Relaxed crystal structures

NaYO2 (C2/c), relaxed in r2SCAN:
{"group": "C2/c", "cell": {"a": 6.62, "b": 13.194, "c": 5.931, "beta": 122.95}, "sites": [["Na", "4e", 0, 0.0557, 0.25], ["Na", "4e", 0, 0.8196, 0.25], ["Y", "4e", 0, 0.3068, 0.25], ["Y", "4e", 0, 0.5673, 0.25], ["O", "8f", 0.2072, 0.4366, 0.2082], ["O", "8f", 0.2294, 0.3119, 0.7096]]}
